Relaxed structures from a DFT study of these cases:
- bulk polar (Pca21) ZrO2; stress-free
- bulk fcc Ni; stress-free
- a shorted capacitor of polar (Pca21) ZrO2 (111) between Ni(111) electrodes; 6 cation planes thick, fcc Ni strained to fit the film, abrupt single-domain model

They can include metastable forms, forms that only their symmetry keeps from distorting, and reference structures, such as a clean host or a free molecule. Many lattices were held, and may come from another functional. Learned potentials proposed many of the starting structures, and made any amorphous part.

A periodic stack of film and electrode (45 Ni, 48 O and 24 Zr atoms, net moment 31.1 μB), relaxed in r2SCAN+rVV10 with its third lattice vector free:
117
Lattice="-3.5037 6.2559 0 -7.3049 0 0 -1.4209 0.2828 28.2155" pbc="T T T"
Zr -5.196 3.214 0.036
Zr -8.988 3.258 0.166
O -3.459 1.999 0.561
O -9.001 5.378 0.9
O -7.011 3.055 1.007
O -0.596 0.405 1.76
O -4.615 3.755 2.011
O -6.848 6.266 2.148
O -9.173 3.248 2.315
O -5.505 1.184 2.809
Zr -3.539 2.049 2.828
Zr -7.304 2.136 2.924
Zr -8.703 5.309 3.017
Zr -5.169 5.382 3.129
O -6.982 4.141 3.557
O -1.721 1.24 3.869
O -3.206 5.121 3.94
O -4.103 2.559 4.71
O -8.107 5.887 4.993
O -6.852 2.146 5.125
O -5.353 5.367 5.265
O -9.005 3.318 5.774
Zr -7.037 4.179 5.797
Zr -3.503 4.255 5.9
Zr -1.394 1.185 5.979
Zr -5.17 1.257 6.082
O -10.483 6.266 6.507
O -5.222 3.371 6.836
O -3.202 1.002 6.9
O -7.608 4.688 7.684
O -8.101 1.763 7.958
O -3.049 4.275 8.091
O -5.352 1.237 8.223
O -5.204 5.449 8.727
Zr -10.541 6.311 8.765
Zr -3.505 0.125 8.866
Zr -4.897 3.315 8.937
Zr -8.673 3.389 9.048
O -3.18 2.138 9.47
O -8.726 5.502 9.814
O -6.701 3.131 9.866
O -7.613 0.567 10.641
O -4.3 3.894 10.908
O -3.05 0.141 11.055
O -8.852 3.37 11.187
O -5.203 1.311 11.71
Zr -3.241 2.187 11.714
Zr -7 2.261 11.816
Zr -8.392 5.435 11.921
Zr -4.875 5.503 12.018
O -6.672 4.267 12.45
O -1.429 1.376 12.756
O -10.207 5.282 12.825
O -3.838 2.742 13.563
O -7.742 6.034 13.91
O -6.564 2.293 14.009
O -5.071 5.506 14.16
O -8.68 3.519 14.606
Zr -6.753 4.314 14.75
Zr -8.367 1.332 14.809
Zr -3.23 4.37 14.787
Zr -4.891 1.367 14.953
O -6.675 0.153 15.296
O -2.889 1.466 15.74
O -4.974 3.486 15.735
Ni -6.97 0.387 17.229
Ni -2.154 0.412 17.339
Ni -5.742 2.518 17.389
Ni -3.232 2.493 17.431
Ni -4.488 4.569 17.382
Ni -4.58 0.379 17.51
Ni -8.116 2.517 17.47
Ni -9.316 4.561 17.485
Ni -6.952 4.606 17.477
Ni -4.412 5.975 19.33
Ni -6.917 1.795 19.383
Ni -4.506 1.807 19.435
Ni -2.054 1.808 19.45
Ni -3.243 3.883 19.416
Ni -8.103 3.886 19.506
Ni -5.683 3.894 19.468
Ni -9.279 5.976 19.462
Ni -6.826 5.982 19.464
Ni -8.145 1.121 21.436
Ni -10.497 5.294 21.418
Ni -5.616 5.291 21.45
Ni -5.72 1.127 21.459
Ni -3.278 1.125 21.452
Ni -9.326 3.192 21.455
Ni -6.878 3.195 21.51
Ni -4.457 3.198 21.455
Ni -8.033 5.302 21.477
Ni -6.918 0.447 23.44
Ni -9.243 4.601 23.397
Ni -4.398 4.595 23.418
Ni -4.484 0.44 23.487
Ni -2.071 0.435 23.46
Ni -8.091 2.51 23.545
Ni -3.228 2.522 23.455
Ni -6.819 4.593 23.541
Ni -5.673 2.52 23.57
Ni -10.448 3.937 25.35
Ni -11.662 6.02 25.311
Ni -9.213 6.003 25.425
Ni -9.358 1.8 25.523
Ni -4.444 1.817 25.471
Ni -8.041 3.911 25.534
Ni -5.53 3.941 25.629
Ni -6.799 5.969 25.602
Ni -6.878 1.82 25.685
O -9.331 4.729 26.951
O -2.52 1.887 27.393
O -4.812 4.489 27.502
O -7.047 1.499 27.645
O -6.979 5.643 27.92
Zr -4.963 6.521 28.075
Zr -5.284 0.307 28.2
